Relaxed surfaces of NaMnVO4 (Pnma)

Miller indices refer to the conventional cell with roughly a = 9.6 Å, b = 6.9 Å, c = 5.3 Å. A slab's termination, or an adsorbate's site, needn't be the most stable one. Unless it was free, the lattice is the bulk crystal's, which may come from another functional.

A (101) slab with OH added as an adsorbate (HMn16Na16O65V16, net moment 1 μB), relaxed in r2SCAN+U with the first 32 atoms held:
114
Lattice="6.8561 0 0 0 21.8317 0 0 0 25.6331" pbc="T T F"
O 4.443 3.145 6.441
O 5.826 14.064 6.437
O 6.735 8.067 6.805
O 3.543 18.983 6.807
Na 1.965 7.589 7.057
Na 1.457 18.504 7.058
O 4.086 7.503 7.427
O 6.192 18.419 7.428
Na 1.749 2.499 7.605
Na 1.677 13.415 7.605
V 4.991 2.83 7.931
V 5.546 8.218 7.928
V 5.286 13.746 7.929
V 4.731 19.134 7.929
O 6.387 1.788 8.008
O 3.891 12.704 8.01
O 5.427 9.907 8.468
O 4.851 20.823 8.469
O 3.706 2.003 8.775
O 5.292 4.363 8.835
O 6.574 12.919 8.768
O 4.986 15.278 8.836
Mn 4.062 6.011 9.158
Mn 6.217 16.927 9.159
Mn 6.37 0.156 9.324
O 5.888 7.139 9.299
Mn 3.908 11.072 9.324
O 4.39 18.055 9.3
Mn 3.357 0.137 9.47
Mn 0.065 11.053 9.466
Mn 0.215 5.455 9.551
Mn 3.207 16.371 9.552
O 1.45 3.81 9.528
O 2.073 6.748 9.482
O 2.007 14.728 9.481
O 1.347 17.68 9.469
O 1.403 0.926 10.039
O 2.014 11.825 10.017
O 0.77 9.233 10.14
O 3.423 9.134 10.246
O 0.024 20.07 10.237
O 2.667 20.145 10.182
V 2.047 8.2 10.499
V 1.381 19.106 10.51
V 1.352 2.566 10.708
V 2.087 13.486 10.671
Na 4.599 3.07 10.86
Na 5.697 13.977 10.872
O 4.887 0.467 10.956
Na 5.562 8.66 11.015
O 5.436 11.359 10.995
Na 4.762 19.564 11.013
O 4.251 5.559 11.283
O 6 16.514 11.264
O 6.747 2.71 11.543
O 3.556 13.576 11.534
O 0.096 5.632 11.621
O 3.26 16.587 11.605
O 0.87 13.714 11.796
O 2.593 2.76 11.871
Na 2.013 10.717 12.136
Na 1.293 21.531 12.124
O 1.954 7.883 12.216
O 1.419 18.775 12.231
Na 2.242 5.243 12.276
Na 1.118 16.073 12.32
V 5.485 5.769 12.446
V 4.741 16.714 12.406
V 4.81 0.151 12.674
V 5.466 11.069 12.721
O 3.432 21.049 12.933
O 6.792 10.058 13.007
O 6.079 20.942 13.044
O 5.425 7.425 13.091
O 4.095 10.129 13.067
O 4.843 18.35 13.087
O 4.832 15.45 13.54
Mn 6.631 2.884 13.611
O 5.397 4.537 13.637
Mn 3.507 8.222 13.632
Mn 3.703 13.755 13.56
O 4.782 1.601 13.694
O 5.516 12.499 13.728
Mn 6.771 19.096 13.723
Mn 0.459 8.151 13.83
Mn 2.955 19.114 13.796
O 0.964 1.196 13.857
Mn 2.785 2.322 13.998
O 2.24 12.224 13.985
O 1.555 3.974 14.327
O 3.114 6.347 14.319
O 1.881 14.834 14.387
O 0.309 17.238 14.52
O 2.009 9.309 14.736
Mn 0.744 13.284 14.69
O 1.432 20.246 14.696
O 3.03 17.424 15.081
V 1.306 0.109 15.225
V 1.865 5.517 15.205
O 0.451 6.541 15.156
V 2.136 10.957 15.273
V 1.644 16.433 15.274
Na 5.047 5.827 15.564
Na 5.251 16.372 15.552
O 2.764 0.826 15.729
O 6.396 14.174 15.838
O 0.666 11.662 15.865
Na 4.886 0.721 16.083
O 0.118 0.259 16.348
O 3.375 11.15 16.318
Na 5.356 12.125 16.267
H 0.102 14.644 16.487
O 2.483 5.228 16.678
O 1.28 16.107 16.827

A (101) slab with OH added as an adsorbate (HMn16Na16O65V16, net moment 1 μB), relaxed in r2SCAN+U with the first 32 atoms held:
114
Lattice="6.8561 0 0 0 21.8317 0 0 0 25.6331" pbc="T T F"
O 4.443 3.145 6.441
O 5.826 14.064 6.437
O 6.735 8.067 6.805
O 3.543 18.983 6.807
Na 1.965 7.589 7.057
Na 1.457 18.504 7.058
O 4.086 7.503 7.427
O 6.192 18.419 7.428
Na 1.749 2.499 7.605
Na 1.677 13.415 7.605
V 4.991 2.83 7.931
V 5.546 8.218 7.928
V 5.286 13.746 7.929
V 4.731 19.134 7.929
O 6.387 1.788 8.008
O 3.891 12.704 8.01
O 5.427 9.907 8.468
O 4.851 20.823 8.469
O 3.706 2.003 8.775
O 5.292 4.363 8.835
O 6.574 12.919 8.768
O 4.986 15.278 8.836
Mn 4.062 6.011 9.158
Mn 6.217 16.927 9.159
Mn 6.37 0.156 9.324
O 5.888 7.139 9.299
Mn 3.908 11.072 9.324
O 4.39 18.055 9.3
Mn 3.357 0.137 9.47
Mn 0.065 11.053 9.466
Mn 0.215 5.455 9.551
Mn 3.207 16.371 9.552
O 1.452 3.81 9.521
O 2.082 6.753 9.471
O 1.351 17.652 9.491
O 1.979 14.709 9.583
O 1.406 0.917 10.032
O 0.779 9.245 10.091
O 1.993 11.861 10.096
O 3.442 9.158 10.214
O 0.023 20.052 10.227
O 2.667 20.135 10.185
V 2.062 8.222 10.471
V 1.381 19.103 10.515
V 1.363 2.565 10.699
V 2.021 13.48 10.771
O 4.899 0.469 10.944
Na 4.615 3.098 10.866
O 5.42 11.422 10.917
Na 5.595 13.985 10.886
Na 5.59 8.627 11.024
Na 4.764 19.557 11.027
O 4.266 5.589 11.291
O 6.009 16.474 11.277
O 6.762 2.709 11.539
O 0.093 5.64 11.622
O 3.46 13.572 11.632
O 3.31 16.582 11.586
O 2.607 2.755 11.854
O 0.745 13.716 11.938
Na 1.308 21.552 12.135
O 1.972 7.902 12.171
Na 1.187 16.294 12.196
O 1.411 18.759 12.235
Na 2.245 5.297 12.253
Na 2.024 10.707 12.294
V 4.764 16.687 12.433
V 5.494 5.794 12.465
V 5.491 11.099 12.631
V 4.826 0.16 12.663
O 6.778 10.058 12.891
O 3.45 21.047 12.912
O 4.132 10.19 12.983
O 6.096 20.95 13.032
O 5.458 7.446 13.119
O 4.872 18.331 13.079
Mn 6.656 2.915 13.608
O 5.409 4.55 13.646
Mn 3.531 8.267 13.633
O 5.614 12.597 13.594
O 4.823 15.393 13.556
O 4.796 1.608 13.676
Mn 3.564 13.707 13.705
Mn 2.979 19.147 13.794
Mn 6.771 19.131 13.773
O 0.979 1.217 13.855
Mn 0.512 8.19 13.883
Mn 0.408 13.652 13.908
Mn 2.811 2.35 13.99
O 2.065 12.293 14.086
O 1.78 15.011 14.108
O 1.577 3.981 14.309
O 3.126 6.356 14.254
O 2.072 9.352 14.6
O 0.241 17.338 14.689
O 1.457 20.282 14.685
O 3.034 17.456 15.017
V 1.328 0.143 15.225
V 1.914 5.527 15.183
O 0.496 6.54 15.175
V 1.645 16.466 15.218
V 2.208 10.985 15.363
Na 5.043 5.862 15.588
O 6.545 14.029 15.607
Na 5.239 16.298 15.608
O 2.789 0.858 15.723
Na 4.907 0.787 16.122
O 3.669 11.194 16.107
H 0.388 14.376 16.189
O 0.138 0.289 16.347
Na 5.737 11.937 16.319
O 0.953 11.177 16.399
O 2.607 5.236 16.626
O 1.464 15.937 16.741

A (101) slab with O added as an adsorbate (Mn16Na16O65V16, net moment 2 μB), relaxed in r2SCAN+U with the first 32 atoms held:
113
Lattice="6.8561 0 0 0 21.8317 0 0 0 25.6331" pbc="T T F"
O 4.443 3.145 6.441
O 5.826 14.064 6.437
O 6.735 8.067 6.805
O 3.543 18.983 6.807
Na 1.965 7.589 7.057
Na 1.457 18.504 7.058
O 4.086 7.503 7.427
O 6.192 18.419 7.428
Na 1.749 2.499 7.605
Na 1.677 13.415 7.605
V 4.991 2.83 7.931
V 5.546 8.218 7.928
V 5.286 13.746 7.929
V 4.731 19.134 7.929
O 6.387 1.788 8.008
O 3.891 12.704 8.01
O 5.427 9.907 8.468
O 4.851 20.823 8.469
O 3.706 2.003 8.775
O 5.292 4.363 8.835
O 6.574 12.919 8.768
O 4.986 15.278 8.836
Mn 4.062 6.011 9.158
Mn 6.217 16.927 9.159
Mn 6.37 0.156 9.324
O 5.888 7.139 9.299
Mn 3.908 11.072 9.324
O 4.39 18.055 9.3
Mn 3.357 0.137 9.47
Mn 0.065 11.053 9.466
Mn 0.215 5.455 9.551
Mn 3.207 16.371 9.552
O 2.062 6.737 9.466
O 1.968 14.73 9.523
O 1.34 17.666 9.476
O 1.424 3.778 9.6
O 2.016 11.839 10.038
O 1.436 0.946 10.122
O 2.638 20.158 10.094
O 3.394 9.136 10.211
O 0.751 9.224 10.163
O 6.836 20.068 10.22
V 2.034 8.186 10.494
V 1.359 19.13 10.475
V 2.06 13.484 10.704
V 1.385 2.568 10.802
O 4.857 0.47 10.921
Na 4.653 3.085 10.91
O 5.377 11.386 10.943
Na 5.664 14.001 10.863
Na 5.51 8.649 11.013
Na 4.682 19.531 11.021
O 4.258 5.574 11.262
O 6.017 16.5 11.29
O 3.517 13.635 11.542
O 6.788 2.628 11.649
O 0.115 5.667 11.584
O 3.328 16.568 11.625
O 0.815 13.678 11.859
O 2.646 2.844 11.978
Na 2.106 10.618 12.127
O 1.992 7.858 12.212
O 1.453 18.83 12.184
Na 1.429 21.571 12.217
Na 2.242 5.371 12.282
Na 1.178 16.189 12.256
V 5.507 5.788 12.416
V 4.789 16.702 12.464
V 4.795 0.15 12.635
V 5.445 11.07 12.663
O 6.822 10.129 12.913
O 3.522 20.918 12.902
O 4.175 10.031 13.029
O 6.188 21.121 13.009
O 5.39 7.434 13.061
O 4.837 18.351 13.126
O 5.432 4.502 13.532
O 4.628 1.635 13.577
Mn 3.629 13.813 13.612
O 4.872 15.458 13.644
Mn 6.754 19.18 13.633
Mn 6.619 2.794 13.705
Mn 3.487 8.192 13.746
O 5.477 12.519 13.68
Mn 0.433 8.213 13.789
O 2.439 12.122 13.847
Mn 2.919 19.078 13.881
O 1.524 1.358 13.977
Mn 2.892 2.661 13.988
Mn 0.612 13.253 13.992
O 1.492 3.984 14.194
O 1.849 14.891 14.32
O 0.313 17.273 14.256
O 3.095 6.354 14.546
O 1.962 9.351 14.679
O 1.359 20.266 14.652
O 0.341 6.516 14.983
V 1.721 5.518 15.227
V 2.093 11.042 15.216
V 1.517 16.436 15.188
O 2.938 17.45 15.186
V 1.296 0.086 15.326
O 3.704 3.218 15.333
Na 4.899 5.376 15.59
Na 5.249 16.756 15.582
O 0.635 11.762 15.718
O 6.694 0.474 16.003
Na 5.375 11.658 16.111
Na 4.588 1.181 16.272
O 3.283 11.189 16.338
O 2.552 0.287 16.352
O 0.815 16.155 16.629
O 1.944 5.214 16.789

A (101) slab with O added as an adsorbate (Mn16Na16O65V16), relaxed in r2SCAN+U with the first 32 atoms held:
113
Lattice="6.8561 0 0 0 21.8317 0 0 0 25.6331" pbc="T T F"
O 4.443 3.145 6.441
O 5.826 14.064 6.437
O 6.735 8.067 6.805
O 3.543 18.983 6.807
Na 1.965 7.589 7.057
Na 1.457 18.504 7.058
O 4.086 7.503 7.427
O 6.192 18.419 7.428
Na 1.749 2.499 7.605
Na 1.677 13.415 7.605
V 4.991 2.83 7.931
V 5.546 8.218 7.928
V 5.286 13.746 7.929
V 4.731 19.134 7.929
O 6.387 1.788 8.008
O 3.891 12.704 8.01
O 5.427 9.907 8.468
O 4.851 20.823 8.469
O 3.706 2.003 8.775
O 5.292 4.363 8.835
O 6.574 12.919 8.768
O 4.986 15.278 8.836
Mn 4.062 6.011 9.158
Mn 6.217 16.927 9.159
Mn 6.37 0.156 9.324
O 5.888 7.139 9.299
Mn 3.908 11.072 9.324
O 4.39 18.055 9.3
Mn 3.357 0.137 9.47
Mn 0.065 11.053 9.466
Mn 0.215 5.455 9.551
Mn 3.207 16.371 9.552
O 1.426 3.824 9.503
O 2.083 6.756 9.469
O 1.968 14.727 9.522
O 1.362 17.67 9.488
O 1.397 0.921 10.047
O 2.015 11.844 10.043
O 0.751 9.226 10.158
O 3.396 9.152 10.23
O 0.027 20.046 10.209
O 2.684 20.159 10.181
V 2.037 8.193 10.499
V 1.398 19.122 10.507
V 1.359 2.583 10.702
V 2.062 13.488 10.707
Na 4.63 3.042 10.912
O 5.369 11.385 10.949
Na 5.671 13.993 10.861
O 4.872 0.455 10.954
Na 5.51 8.648 11.007
Na 4.766 19.577 11.005
O 4.304 5.526 11.291
O 6.016 16.498 11.288
O 3.523 13.636 11.542
O 6.783 2.734 11.618
O 0.152 5.705 11.613
O 3.312 16.549 11.616
O 2.593 2.782 11.804
O 0.821 13.686 11.868
Na 2.129 10.616 12.125
O 1.984 7.871 12.216
O 1.474 18.806 12.228
Na 1.466 21.696 12.192
Na 1.167 16.178 12.289
Na 2.296 5.146 12.36
V 5.544 5.767 12.43
V 4.772 16.702 12.444
V 4.909 0.187 12.678
V 5.444 11.067 12.667
O 6.834 10.136 12.9
O 6.217 20.985 12.935
O 5.357 7.405 13.047
O 4.191 10.013 13.05
O 4.827 18.363 13.082
O 3.533 21.117 13.101
O 5.092 1.653 13.61
O 5.517 4.435 13.563
Mn 3.636 13.812 13.61
O 4.864 15.469 13.634
Mn 6.767 19.117 13.63
Mn 6.59 2.876 13.673
Mn 3.463 8.151 13.743
O 5.483 12.517 13.681
Mn 0.424 8.251 13.759
O 2.451 12.122 13.848
Mn 2.964 19.155 13.832
Mn 0.624 13.257 13.998
O 0.933 1.38 14.052
O 1.859 14.914 14.323
O 1.249 3.937 14.391
O 0.261 17.268 14.372
O 2.989 6.298 14.523
O 1.969 9.349 14.676
O 1.357 20.283 14.709
Mn 2.447 2.465 14.926
O 0.25 6.611 14.982
O 2.95 17.514 15.116
V 2.103 11.04 15.215
V 1.561 16.459 15.211
V 1.116 0.065 15.308
V 1.58 5.58 15.274
Na 5.162 16.789 15.55
Na 4.742 5.239 15.637
O 3.757 3.248 15.716
O 0.645 11.765 15.713
O 2.557 0.767 15.955
Na 5.389 11.608 16.109
O 6.705 0.148 16.329
O 3.286 11.184 16.343
Na 4.75 1.298 16.352
O 1.035 16.156 16.71
O 1.777 5.38 16.85

A (101) slab with O added as an adsorbate (Mn16Na16O65V16), relaxed in r2SCAN+U with the first 32 atoms held:
113
Lattice="6.8561 0 0 0 21.8317 0 0 0 25.6331" pbc="T T F"
O 4.443 3.145 6.441
O 5.826 14.064 6.437
O 6.735 8.067 6.805
O 3.543 18.983 6.807
Na 1.965 7.589 7.057
Na 1.457 18.504 7.058
O 4.086 7.503 7.427
O 6.192 18.419 7.428
Na 1.749 2.499 7.605
Na 1.677 13.415 7.605
V 4.991 2.83 7.931
V 5.546 8.218 7.928
V 5.286 13.746 7.929
V 4.731 19.134 7.929
O 6.387 1.788 8.008
O 3.891 12.704 8.01
O 5.427 9.907 8.468
O 4.851 20.823 8.469
O 3.706 2.003 8.775
O 5.292 4.363 8.835
O 6.574 12.919 8.768
O 4.986 15.278 8.836
Mn 4.062 6.011 9.158
Mn 6.217 16.927 9.159
Mn 6.37 0.156 9.324
O 5.888 7.139 9.299
Mn 3.908 11.072 9.324
O 4.39 18.055 9.3
Mn 3.357 0.137 9.47
Mn 0.065 11.053 9.466
Mn 0.215 5.455 9.551
Mn 3.207 16.371 9.552
O 1.431 3.853 9.467
O 2.081 6.79 9.464
O 1.995 14.7 9.533
O 1.37 17.631 9.477
O 1.391 0.929 10.041
O 2.015 11.827 10.023
O 2.66 20.145 10.119
O 0.749 9.239 10.222
O 3.395 9.182 10.223
O 0.005 19.998 10.189
V 2.051 8.201 10.51
V 1.392 19.106 10.485
V 1.342 2.6 10.666
V 2.084 13.462 10.706
O 4.886 0.463 10.926
Na 4.61 2.995 10.896
Na 5.688 14.033 10.852
Na 5.5 8.641 10.971
O 5.396 11.327 11.023
Na 4.734 19.567 11.024
O 4.243 5.58 11.274
O 6.055 16.454 11.28
O 3.548 13.568 11.547
O 6.764 2.778 11.566
O 0.11 5.835 11.625
O 3.365 16.488 11.622
O 2.571 2.805 11.768
O 0.829 13.644 11.86
Na 2.153 10.61 12.092
O 2.074 7.879 12.23
O 1.498 18.761 12.199
Na 2.248 5.107 12.345
Na 1.211 16.251 12.279
Na 1.506 21.769 12.266
V 5.475 5.841 12.42
V 4.826 16.662 12.45
V 4.91 0.12 12.653
V 5.481 11.022 12.726
O 6.273 20.976 12.915
O 0.017 10.112 12.968
O 3.561 20.959 12.969
O 5.256 7.529 13.079
O 4.196 9.952 13.13
O 4.885 18.297 13.101
O 5.457 4.6 13.547
O 4.957 1.513 13.633
Mn 6.569 2.862 13.629
Mn 3.656 13.827 13.61
O 4.936 15.414 13.642
Mn 6.837 19.154 13.643
Mn 0.49 8.19 13.705
O 5.542 12.458 13.733
Mn 3.588 8.227 13.776
Mn 2.989 19.123 13.825
O 2.477 12.1 13.858
Mn 0.665 13.259 13.946
O 1.102 1.388 14.159
O 1.888 14.873 14.306
O 0.325 17.263 14.375
O 1.557 4.094 14.485
O 3.162 6.572 14.548
O 2.148 9.226 14.605
O 1.453 20.283 14.72
Mn 2.62 2.503 15.001
O 0.359 6.634 14.978
O 2.997 17.456 15.121
V 2.207 10.959 15.185
V 1.598 16.429 15.212
V 1.762 5.696 15.294
V 1.285 0.079 15.371
Na 5.213 16.822 15.527
Na 4.894 5.276 15.685
O 3.979 3.25 15.771
O 0.739 11.538 15.755
O 2.734 0.768 16.016
Na 5.482 11.657 16.179
Na 4.929 1.256 16.334
O 3.398 11.126 16.295
O 0.029 0.152 16.412
O 1.065 16.114 16.708
O 1.993 5.543 16.868

A (101) slab with O added as an adsorbate (Mn16Na16O65V16, net moment 2 μB), relaxed in r2SCAN+U with the first 32 atoms held:
113
Lattice="6.8561 0 0 0 21.8317 0 0 0 25.6331" pbc="T T F"
O 4.443 3.145 6.441
O 5.826 14.064 6.437
O 6.735 8.067 6.805
O 3.543 18.983 6.807
Na 1.965 7.589 7.057
Na 1.457 18.504 7.058
O 4.086 7.503 7.427
O 6.192 18.419 7.428
Na 1.749 2.499 7.605
Na 1.677 13.415 7.605
V 4.991 2.83 7.931
V 5.546 8.218 7.928
V 5.286 13.746 7.929
V 4.731 19.134 7.929
O 6.387 1.788 8.008
O 3.891 12.704 8.01
O 5.427 9.907 8.468
O 4.851 20.823 8.469
O 3.706 2.003 8.775
O 5.292 4.363 8.835
O 6.574 12.919 8.768
O 4.986 15.278 8.836
Mn 4.062 6.011 9.158
Mn 6.217 16.927 9.159
Mn 6.37 0.156 9.324
O 5.888 7.139 9.299
Mn 3.908 11.072 9.324
O 4.39 18.055 9.3
Mn 3.357 0.137 9.47
Mn 0.065 11.053 9.466
Mn 0.215 5.455 9.551
Mn 3.207 16.371 9.552
O 1.422 3.84 9.448
O 2.095 6.788 9.48
O 1.989 14.704 9.529
O 1.365 17.635 9.481
O 1.4 0.928 10.037
O 2.01 11.832 10.023
O 2.662 20.142 10.128
O 0.753 9.241 10.183
O 0.007 20.005 10.191
O 3.397 9.183 10.258
V 2.043 8.207 10.52
V 1.389 19.107 10.489
V 1.351 2.602 10.66
V 2.061 13.467 10.705
O 4.882 0.464 10.928
Na 4.635 2.969 10.894
Na 5.659 14.03 10.853
Na 5.516 8.656 10.958
O 5.392 11.356 10.998
Na 4.736 19.572 11.023
O 4.335 5.728 11.342
O 6.039 16.452 11.289
O 6.774 2.747 11.568
O 0.214 5.707 11.611
O 3.518 13.568 11.559
O 3.349 16.491 11.622
O 2.587 2.827 11.752
O 0.802 13.653 11.853
Na 2.104 10.634 12.102
O 1.986 7.91 12.244
O 1.484 18.759 12.204
Na 1.198 16.259 12.276
Na 1.483 21.77 12.258
Na 2.368 5.084 12.392
V 5.625 5.88 12.451
V 4.807 16.662 12.455
V 4.897 0.128 12.657
V 5.436 11.058 12.704
O 6.252 20.972 12.923
O 6.823 10.074 12.973
O 3.541 20.975 12.977
O 5.578 7.607 13.074
O 4.148 10.067 13.101
O 4.864 18.303 13.099
O 4.956 1.524 13.629
Mn 6.577 2.871 13.623
O 5.536 4.654 13.599
Mn 3.593 13.832 13.612
Mn 6.813 19.152 13.64
Mn 3.499 8.173 13.71
O 5.48 12.498 13.708
O 4.903 15.418 13.651
Mn 0.372 8.349 13.79
Mn 2.978 19.134 13.817
O 2.361 12.12 13.885
Mn 0.581 13.321 13.955
O 1.079 1.363 14.168
O 1.849 14.901 14.3
O 0.285 17.277 14.387
O 1.495 4.071 14.517
O 3.216 6.37 14.555
O 1.844 9.279 14.622
O 1.433 20.265 14.713
O 0.482 6.834 14.85
Mn 2.549 2.479 15.062
O 2.969 17.476 15.116
V 2.006 11 15.208
V 1.57 16.451 15.216
V 1.777 5.693 15.262
V 1.248 0.051 15.374
Na 5.176 16.832 15.533
Na 4.825 5.182 15.73
O 3.909 3.207 15.833
O 0.581 11.679 15.782
O 2.684 0.747 16.047
Na 5.302 11.657 16.154
Na 4.889 1.216 16.311
O 3.22 11.07 16.306
O 6.835 0.113 16.399
O 1.055 16.13 16.716
O 1.925 5.587 16.851

A (101) slab with O added as an adsorbate (Mn16Na16O65V16), relaxed in r2SCAN+U with the first 32 atoms held:
113
Lattice="6.8561 0 0 0 21.8317 0 0 0 25.6331" pbc="T T F"
O 4.443 3.145 6.441
O 5.826 14.064 6.437
O 6.735 8.067 6.805
O 3.543 18.983 6.807
Na 1.965 7.589 7.057
Na 1.457 18.504 7.058
O 4.086 7.503 7.427
O 6.192 18.419 7.428
Na 1.749 2.499 7.605
Na 1.677 13.415 7.605
V 4.991 2.83 7.931
V 5.546 8.218 7.928
V 5.286 13.746 7.929
V 4.731 19.134 7.929
O 6.387 1.788 8.008
O 3.891 12.704 8.01
O 5.427 9.907 8.468
O 4.851 20.823 8.469
O 3.706 2.003 8.775
O 5.292 4.363 8.835
O 6.574 12.919 8.768
O 4.986 15.278 8.836
Mn 4.062 6.011 9.158
Mn 6.217 16.927 9.159
Mn 6.37 0.156 9.324
O 5.888 7.139 9.299
Mn 3.908 11.072 9.324
O 4.39 18.055 9.3
Mn 3.357 0.137 9.47
Mn 0.065 11.053 9.466
Mn 0.215 5.455 9.551
Mn 3.207 16.371 9.552
O 1.432 3.85 9.469
O 2.083 6.799 9.464
O 2.029 14.689 9.513
O 1.363 17.627 9.491
O 1.392 0.923 10.037
O 2.012 11.828 10.026
O 2.656 20.139 10.126
O 0.749 9.247 10.222
O 3.4 9.192 10.223
O 0.001 19.998 10.195
V 2.055 8.212 10.509
V 1.385 19.105 10.494
V 1.347 2.596 10.666
V 2.073 13.462 10.697
Na 5.628 14.025 10.85
O 4.887 0.465 10.922
Na 4.62 2.997 10.904
Na 5.506 8.649 10.969
O 5.405 11.341 11.039
Na 4.73 19.564 11.028
O 4.249 5.582 11.27
O 6.037 16.447 11.294
O 6.773 2.767 11.573
O 0.115 5.827 11.621
O 3.504 13.537 11.6
O 3.353 16.481 11.62
O 2.577 2.801 11.763
O 0.783 13.678 11.805
Na 2.133 10.64 12.147
O 2.075 7.878 12.222
O 1.48 18.761 12.211
Na 2.257 5.108 12.332
Na 1.204 16.292 12.27
Na 1.483 21.769 12.258
V 5.481 5.841 12.417
V 4.807 16.652 12.461
V 4.894 0.128 12.649
V 5.481 11.027 12.743
O 6.253 20.981 12.927
O 6.854 10.098 12.988
O 3.543 20.965 12.954
O 5.271 7.533 13.073
O 4.176 9.981 13.13
O 4.865 18.292 13.105
O 5.461 4.597 13.541
O 4.932 1.529 13.618
Mn 6.579 2.862 13.637
Mn 0.493 8.176 13.722
Mn 3.601 13.796 13.662
O 4.905 15.397 13.652
Mn 6.817 19.17 13.658
Mn 3.598 8.223 13.766
O 5.55 12.469 13.76
Mn 0.594 13.374 13.844
Mn 2.978 19.144 13.822
O 2.289 12.136 13.985
O 1.129 1.385 14.147
O 1.845 14.931 14.261
O 0.276 17.302 14.423
O 1.595 4.077 14.463
O 3.177 6.561 14.527
O 2.165 9.182 14.595
O 1.447 20.295 14.716
Mn 2.679 2.494 14.965
O 0.369 6.598 14.97
O 2.97 17.486 15.117
V 1.573 16.459 15.215
V 1.785 5.677 15.278
V 2.196 10.883 15.274
V 1.309 0.095 15.369
Na 5.161 16.832 15.53
Na 4.909 5.284 15.68
O 4.015 3.246 15.768
O 2.773 0.766 15.999
O 0.776 11.178 16.057
O 3.472 11.065 16.286
Na 5.547 11.583 16.324
O 0.062 0.193 16.42
Na 4.947 1.273 16.405
O 1.09 16.097 16.716
O 2.023 5.517 16.85

A (101) slab with O2H added as an adsorbate (HMn16Na16O66V16, net moment 1 μB), relaxed in r2SCAN+U with the first 32 atoms held:
115
Lattice="6.8561 0 0 0 21.8317 0 0 0 25.6331" pbc="T T F"
O 4.443 3.145 6.441
O 5.826 14.064 6.437
O 6.735 8.067 6.805
O 3.543 18.983 6.807
Na 1.965 7.589 7.057
Na 1.457 18.504 7.058
O 4.086 7.503 7.427
O 6.192 18.419 7.428
Na 1.749 2.499 7.605
Na 1.677 13.415 7.605
V 4.991 2.83 7.931
V 5.546 8.218 7.928
V 5.286 13.746 7.929
V 4.731 19.134 7.929
O 6.387 1.788 8.008
O 3.891 12.704 8.01
O 5.427 9.907 8.468
O 4.851 20.823 8.469
O 3.706 2.003 8.775
O 5.292 4.363 8.835
O 6.574 12.919 8.768
O 4.986 15.278 8.836
Mn 4.062 6.011 9.158
Mn 6.217 16.927 9.159
Mn 6.37 0.156 9.324
O 5.888 7.139 9.299
Mn 3.908 11.072 9.324
O 4.39 18.055 9.3
Mn 3.357 0.137 9.47
Mn 0.065 11.053 9.466
Mn 0.215 5.455 9.551
Mn 3.207 16.371 9.552
O 1.353 3.79 9.472
O 2.089 6.768 9.483
O 1.974 14.731 9.524
O 1.334 17.665 9.491
O 2.02 11.85 10.044
O 1.404 0.916 10.066
O 2.622 20.14 10.091
O 0.764 9.228 10.202
O 3.404 9.166 10.234
O 6.823 20.051 10.263
V 2.057 8.195 10.525
V 1.351 19.123 10.498
V 1.315 2.583 10.699
V 2.077 13.491 10.708
Na 4.617 3.057 10.942
Na 5.691 13.987 10.853
O 4.857 0.433 10.968
Na 5.521 8.667 11.002
O 5.402 11.394 10.952
Na 4.672 19.538 11
O 4.332 5.627 11.273
O 6.035 16.471 11.283
O 3.54 13.641 11.539
O 0.226 5.676 11.604
O 3.336 16.565 11.628
O 6.744 2.64 11.651
O 2.545 2.875 11.782
O 0.84 13.691 11.873
Na 2.159 10.634 12.134
O 1.452 18.8 12.218
Na 1.351 21.707 12.231
O 2.058 7.868 12.251
Na 1.186 16.187 12.286
Na 2.38 5.242 12.36
V 5.599 5.843 12.403
V 4.807 16.688 12.448
V 4.738 0.101 12.673
V 5.496 11.093 12.672
O 3.466 20.845 12.842
O 0.024 10.174 12.937
O 5.506 7.484 13.064
O 4.23 10.055 13.056
O 4.88 18.336 13.102
O 6.139 21.102 13.154
O 4.404 1.507 13.646
Mn 0.062 3.112 13.639
O 5.527 4.595 13.55
Mn 3.662 13.818 13.608
O 4.9 15.462 13.645
Mn 6.779 19.177 13.645
O 5.514 12.546 13.687
Mn 0.52 8.226 13.798
Mn 3.569 8.221 13.752
Mn 2.954 19.031 13.809
O 2.478 12.142 13.861
Mn 0.649 13.265 14.002
O 1.224 1.351 14.171
O 1.872 14.921 14.33
O 0.329 17.311 14.359
O 1.783 3.966 14.492
O 3.273 6.414 14.627
O 2.022 9.375 14.703
O 1.471 20.276 14.733
H 5.211 1.965 14.761
Mn 2.81 2.332 14.774
O 0.507 6.534 15.052
V 2.133 11.065 15.234
V 1.574 16.453 15.226
O 2.995 17.47 15.179
V 1.354 0.036 15.417
V 1.925 5.602 15.359
O 5.478 2.549 15.573
Na 5.158 5.451 15.626
Na 5.242 16.757 15.556
O 4.187 3.234 15.735
O 0.672 11.784 15.73
O 2.84 0.694 16.033
Na 5.406 11.644 16.067
O 3.316 11.224 16.363
O 0.123 0.097 16.49
O 0.967 16.153 16.701
O 2.203 5.368 16.926
Na 4.913 0.831 16.992
